Relaxed structures: P63/mmc Ti3AlC2(0001) on F-43m GaAs(111)A

7 cells of Ti3AlC2(0001) on 4 of GaAs(111)A, with [1-540] along [10-1]; the film is strained by −1.5% and −1.5% in the plane and +0.9% along its normal. The learned potential PET-MAD placed the film on the substrate, for up to three pairs of terminations. DFT then relaxed up to 6 Å on each side of the interface, with the rest of the substrate held and the rest of the film rigid, and the same atoms of each slab alone.

The interface (14 Al, 28 As, 28 C, 28 Ga and 42 Ti atoms), relaxed in r2SCAN+rVV10:
140
Lattice="7.9899 0 0 3.9949 6.9194 0 0 0 53.76" pbc="T T F"
Ga 7.99 0.002 7.152
As 4 2.304 8.018
As 7.991 2.204 8.442
As 5.91 5.815 8.433
As 10.081 5.816 8.439
Ga 3.998 0.146 9.1
Ga 2.131 3.383 9.094
Ga 5.864 3.388 9.099
Ga 0.01 0 9.661
As 5.997 3.462 11.628
As 9.984 3.462 11.623
As 7.992 6.913 11.627
As 0.001 0.001 11.962
Ga 1.998 1.153 12.516
Ga 5.992 1.153 12.516
Ga 3.995 4.613 12.516
Ga 7.99 4.613 12.516
As 1.998 1.153 14.962
As 5.992 1.153 14.962
As 3.995 4.613 14.962
As 7.99 4.613 14.962
Ga 3.995 2.307 15.778
Ga 7.99 2.307 15.778
Ga 5.992 5.766 15.778
Ga 9.987 5.766 15.778
As 3.995 2.307 18.224
As 7.99 2.307 18.224
As 5.992 5.766 18.224
As 9.987 5.766 18.224
Ga 0 0 19.04
Ga 3.995 0 19.04
Ga 1.998 3.46 19.04
Ga 5.992 3.46 19.04
As 0 0 21.486
As 3.995 0 21.486
As 1.998 3.46 21.486
As 5.992 3.46 21.486
Ga 1.998 1.153 22.302
Ga 5.992 1.153 22.302
Ga 3.995 4.613 22.302
Ga 7.99 4.613 22.302
As 3.97 4.606 24.749
As 8.004 4.66 24.711
As 1.939 1.161 24.787
As 6.083 1.209 24.776
Ga 4.003 2.272 25.476
Ga 5.987 5.738 25.526
Ga 9.987 5.813 25.555
Ga 8.024 2.461 25.772
As 3.968 2.27 27.973
Ga 9.122 2.978 28.039
As 5.905 5.167 28.044
As 9.908 5.407 28.031
Ga 6.587 2.482 28.061
Ga 7.818 6.733 28.111
As 0.316 0.326 28.232
Ti 5.006 0.84 30.24
Ti 8.446 4.793 30.207
Ti 11.308 5.798 30.235
Ti 7.915 1.822 30.288
Ti 2.745 2.813 30.256
Ti 5.61 3.78 30.251
Ti 6.147 6.752 30.259
C 6.738 0.494 31.328
C 4.453 2.475 31.345
C 7.3 3.483 31.348
C 10.149 4.452 31.321
C 5.027 5.441 31.338
C 1.624 1.489 31.353
C 7.891 6.429 31.355
Ti 0.464 0.168 32.647
Ti 3.314 1.153 32.639
Ti 6.17 2.149 32.633
Ti 9.019 3.147 32.637
Ti 3.879 4.128 32.627
Ti 6.748 5.116 32.634
Ti 9.59 6.104 32.628
C 5.028 0.833 33.93
C 7.88 1.823 33.927
C 2.741 2.813 33.929
C 5.593 3.798 33.93
C 8.449 4.784 33.928
C 11.298 5.776 33.927
C 6.165 6.763 33.93
Ti 6.736 0.499 35.02
Ti 1.6 1.487 35.02
Ti 4.453 2.476 35.02
Ti 7.307 3.464 35.02
Ti 10.161 4.453 35.02
Ti 5.024 5.441 35.02
Ti 7.878 6.43 35.02
Al 0.459 0.171 37.312
Al 3.313 1.159 37.312
Al 6.167 2.148 37.312
Al 9.02 3.136 37.312
Al 3.884 4.125 37.312
Al 6.737 5.113 37.312
Al 9.591 6.102 37.312
Ti 6.736 0.502 39.604
Ti 1.6 1.49 39.604
Ti 4.454 2.479 39.604
Ti 7.307 3.467 39.604
Ti 10.161 4.456 39.604
Ti 5.024 5.444 39.604
Ti 7.878 6.433 39.604
C 5.024 0.831 40.703
C 7.877 1.819 40.703
C 2.741 2.808 40.703
C 5.595 3.796 40.703
C 8.448 4.785 40.703
C 11.302 5.773 40.703
C 6.165 6.762 40.703
Ti 0.455 0.172 42
Ti 3.309 1.161 42
Ti 6.163 2.149 42
Ti 9.016 3.138 42
Ti 3.88 4.126 42
Ti 6.733 5.115 42
Ti 9.587 6.103 42
C 6.734 0.499 43.289
C 1.597 1.488 43.289
C 4.451 2.476 43.289
C 7.304 3.465 43.289
C 10.158 4.453 43.289
C 5.022 5.442 43.289
C 7.875 6.43 43.289
Ti 5.021 0.829 44.395
Ti 7.875 1.817 44.395
Ti 2.739 2.806 44.395
Ti 5.592 3.794 44.395
Ti 8.446 4.783 44.395
Ti 11.299 5.771 44.395
Ti 6.163 6.76 44.395
Al 0.462 0.17 46.648
Al 3.315 1.158 46.648
Al 6.169 2.147 46.648
Al 9.022 3.135 46.648
Al 3.886 4.123 46.648
Al 6.739 5.112 46.648
Al 9.593 6.101 46.648

The slab of F-43m GaAs(111)A alone (28 As and 28 Ga atoms), relaxed in r2SCAN+rVV10:
56
Lattice="7.9899 0 0 3.9949 6.9194 0 0 0 34.56" pbc="T T F"
Ga 7.99 0.002 6.774
As 4 2.304 7.641
As 7.991 2.204 8.065
As 5.91 5.815 8.056
As 10.081 5.816 8.062
Ga 3.998 0.146 8.723
Ga 2.131 3.383 8.717
Ga 5.864 3.388 8.722
Ga 0.01 0 9.284
As 9.984 3.462 11.246
As 7.992 6.913 11.25
As 5.997 3.462 11.25
As 0.001 0.001 11.585
Ga 1.998 1.153 12.139
Ga 5.992 1.153 12.139
Ga 3.995 4.613 12.139
Ga 7.99 4.613 12.139
As 1.998 1.153 14.585
As 5.992 1.153 14.585
As 3.995 4.613 14.585
As 7.99 4.613 14.585
Ga 3.995 2.307 15.401
Ga 7.99 2.307 15.401
Ga 5.992 5.766 15.401
Ga 9.987 5.766 15.401
As 3.995 2.307 17.847
As 7.99 2.307 17.847
As 5.992 5.766 17.847
As 9.987 5.766 17.847
Ga 0 0 18.662
Ga 3.995 0 18.662
Ga 1.998 3.46 18.662
Ga 5.992 3.46 18.662
As 0 0 21.109
As 3.995 0 21.109
As 1.998 3.46 21.109
As 5.992 3.46 21.109
Ga 1.998 1.153 21.924
Ga 5.992 1.153 21.924
Ga 3.995 4.613 21.924
Ga 7.99 4.613 21.924
As 1.989 1.149 24.366
As 6.003 1.153 24.366
As 3.999 4.624 24.366
As 7.996 4.618 24.381
Ga 3.995 2.307 25.153
Ga 7.991 2.304 25.233
Ga 5.99 5.77 25.234
Ga 10.002 5.775 25.239
As 7.979 2.03 27.718
As 3.986 2.301 27.653
As 5.747 5.893 27.719
As 10.268 5.929 27.725
Ga 6.139 3.543 27.767
Ga 9.83 3.563 27.769
Ga 8 6.731 27.769

The strained slab of P63/mmc Ti3AlC2(0001) alone (14 Al, 28 C and 42 Ti atoms), relaxed in r2SCAN+rVV10:
84
Lattice="7.9899 0 0 3.9949 6.9194 0 0 0 30.24" pbc="T T F"
Ti 5.015 0.839 6.948
Ti 7.869 1.827 6.948
Ti 2.732 2.816 6.948
Ti 5.586 3.804 6.948
Ti 8.439 4.793 6.948
Ti 11.293 5.781 6.948
Ti 6.157 6.77 6.948
C 6.723 0.501 7.997
C 1.587 1.489 7.997
C 4.44 2.477 7.997
C 7.294 3.466 7.997
C 10.147 4.454 7.997
C 5.011 5.443 7.997
C 7.865 6.431 7.997
Ti 0.444 0.172 9.323
Ti 3.298 1.161 9.323
Ti 6.151 2.149 9.323
Ti 9.005 3.138 9.323
Ti 3.868 4.126 9.323
Ti 6.722 5.115 9.323
Ti 9.576 6.103 9.323
C 5.009 0.833 10.611
C 7.863 1.821 10.611
C 2.726 2.809 10.611
C 5.58 3.798 10.611
C 8.434 4.786 10.611
C 11.287 5.775 10.611
C 6.151 6.763 10.611
Ti 6.72 0.498 11.699
Ti 1.584 1.486 11.699
Ti 4.437 2.475 11.699
Ti 7.291 3.463 11.699
Ti 10.145 4.452 11.699
Ti 5.008 5.44 11.699
Ti 7.862 6.429 11.699
Al 0.443 0.17 13.991
Al 3.297 1.158 13.991
Al 6.151 2.147 13.991
Al 9.004 3.135 13.991
Al 3.868 4.124 13.991
Al 6.721 5.112 13.991
Al 9.575 6.101 13.991
Ti 6.72 0.5 16.283
Ti 1.584 1.489 16.283
Ti 4.438 2.477 16.283
Ti 7.291 3.466 16.283
Ti 10.145 4.454 16.283
Ti 5.008 5.443 16.283
Ti 7.862 6.431 16.283
C 5.008 0.829 17.382
C 7.861 1.818 17.382
C 2.725 2.806 17.382
C 5.579 3.795 17.382
C 8.432 4.783 17.382
C 11.286 5.772 17.382
C 6.149 6.76 17.382
Ti 0.439 0.171 18.679
Ti 3.293 1.159 18.679
Ti 6.147 2.148 18.679
Ti 9 3.137 18.679
Ti 3.864 4.125 18.679
Ti 6.717 5.114 18.679
Ti 9.571 6.102 18.679
C 6.718 0.498 19.968
C 1.581 1.486 19.968
C 4.435 2.475 19.968
C 7.288 3.463 19.968
C 10.142 4.452 19.968
C 5.006 5.44 19.968
C 7.859 6.429 19.968
Ti 5.005 0.828 21.074
Ti 7.859 1.816 21.074
Ti 2.723 2.804 21.074
Ti 5.576 3.793 21.074
Ti 8.43 4.782 21.074
Ti 11.283 5.77 21.074
Ti 6.147 6.758 21.074
Al 0.446 0.168 23.328
Al 3.299 1.157 23.328
Al 6.152 2.145 23.328
Al 9.006 3.134 23.328
Al 3.87 4.122 23.328
Al 6.723 5.111 23.328
Al 9.577 6.099 23.328

The interface (14 Al, 28 As, 28 C, 28 Ga and 42 Ti atoms), relaxed in r2SCAN+rVV10:
140
Lattice="7.9899 0 0 3.9949 6.9194 0 0 0 53.76" pbc="T T F"
As 4.051 2.331 7.056
As 7.944 2.33 7.058
As 5.997 5.704 7.053
Ga 5.997 3.459 8.133
Ga 0.418 0.232 8.155
Ga 3.59 0.231 8.152
Ga 2.004 2.982 8.152
As 5.994 3.458 10.587
As 9.989 3.481 10.561
As 8.008 6.909 10.564
As 11.969 6.908 10.564
Ga 1.998 1.155 11.389
Ga 5.993 1.17 11.385
Ga 4.011 4.605 11.386
Ga 7.975 4.605 11.385
As 1.998 1.153 13.843
As 5.992 1.153 13.843
As 3.995 4.613 13.843
As 7.99 4.613 13.843
Ga 3.995 2.307 14.658
Ga 7.99 2.307 14.658
Ga 5.992 5.766 14.658
Ga 9.987 5.766 14.658
As 3.995 2.307 17.105
As 7.99 2.307 17.105
As 5.992 5.766 17.105
As 9.987 5.766 17.105
Ga 0 0 17.92
Ga 3.995 0 17.92
Ga 1.998 3.46 17.92
Ga 5.992 3.46 17.92
As 0 0 20.366
As 3.995 0 20.366
As 1.998 3.46 20.366
As 5.992 3.46 20.366
Ga 1.998 1.153 21.182
Ga 5.992 1.153 21.182
Ga 3.995 4.613 21.182
Ga 7.99 4.613 21.182
As 1.998 1.153 23.628
As 5.992 1.153 23.628
As 3.995 4.613 23.628
As 7.99 4.613 23.628
Ga 7.981 2.264 24.373
Ga 5.983 5.773 24.384
Ga 9.99 5.765 24.404
Ga 3.997 2.316 24.586
As 8.002 2.985 26.689
As 9.916 5.909 26.814
As 5.971 6.225 26.764
As 4.107 2.505 27.149
Ga 3.981 0.033 27.997
Ga 10.06 3.715 27.975
Ga 6.025 4.051 27.976
Ga 3.973 6.118 28.113
As 7.593 1.676 28.571
Ti 3.95 4.184 30.336
Ti 9.077 5.162 30.349
Ti 6.234 6.089 30.327
Ti 4.522 1.175 30.382
Ti 1.604 2.208 30.361
Ti 7.353 0.198 30.474
Ti 6.758 3.164 30.451
C 1.098 0.522 31.439
C 3.367 2.508 31.395
C 8.506 3.515 31.448
C 6.202 1.526 31.516
C 5.631 4.517 31.481
C 10.768 5.441 31.456
C 7.924 6.468 31.458
Ti 2.788 0.864 32.737
Ti 2.222 3.824 32.748
Ti 7.93 1.852 32.784
Ti 5.061 2.849 32.764
Ti 7.356 4.829 32.76
Ti 4.506 5.803 32.761
Ti 9.628 6.785 32.772
C 1.649 2.182 34.049
C 7.353 0.204 34.055
C 4.497 1.197 34.053
C 6.784 3.176 34.054
C 3.927 4.16 34.054
C 9.065 5.146 34.051
C 6.212 6.141 34.053
Ti 1.08 0.534 35.142
Ti 6.216 1.523 35.142
Ti 3.362 2.512 35.142
Ti 8.499 3.5 35.142
Ti 5.645 4.489 35.142
Ti 10.782 5.477 35.142
Ti 7.928 6.466 35.142
Al 2.793 0.863 37.434
Al 7.929 1.851 37.434
Al 5.076 2.84 37.434
Al 2.222 3.828 37.434
Al 7.358 4.816 37.434
Al 4.505 5.805 37.434
Al 9.641 6.794 37.434
Ti 1.08 0.532 39.726
Ti 6.216 1.52 39.726
Ti 3.362 2.509 39.726
Ti 8.499 3.497 39.726
Ti 5.645 4.486 39.726
Ti 10.782 5.474 39.726
Ti 7.928 6.463 39.726
C 7.357 0.203 40.825
C 4.503 1.191 40.825
C 1.65 2.18 40.825
C 6.786 3.168 40.825
C 3.933 4.157 40.825
C 9.069 5.145 40.825
C 6.216 6.134 40.825
Ti 2.789 0.861 42.122
Ti 7.925 1.85 42.122
Ti 5.071 2.838 42.122
Ti 2.218 3.827 42.122
Ti 7.354 4.815 42.122
Ti 4.501 5.804 42.122
Ti 9.637 6.792 42.122
C 1.077 0.534 43.411
C 6.213 1.523 43.411
C 3.36 2.511 43.411
C 8.496 3.5 43.411
C 5.643 4.488 43.411
C 10.779 5.477 43.411
C 7.926 6.465 43.411
Ti 7.355 0.205 44.517
Ti 4.501 1.193 44.517
Ti 1.648 2.182 44.517
Ti 6.784 3.17 44.517
Ti 3.93 4.159 44.517
Ti 9.067 5.147 44.517
Ti 6.213 6.136 44.517
Al 2.795 0.864 46.771
Al 7.931 1.853 46.771
Al 5.077 2.841 46.771
Al 2.224 3.829 46.771
Al 7.36 4.818 46.771
Al 4.507 5.806 46.771
Al 9.643 6.795 46.771
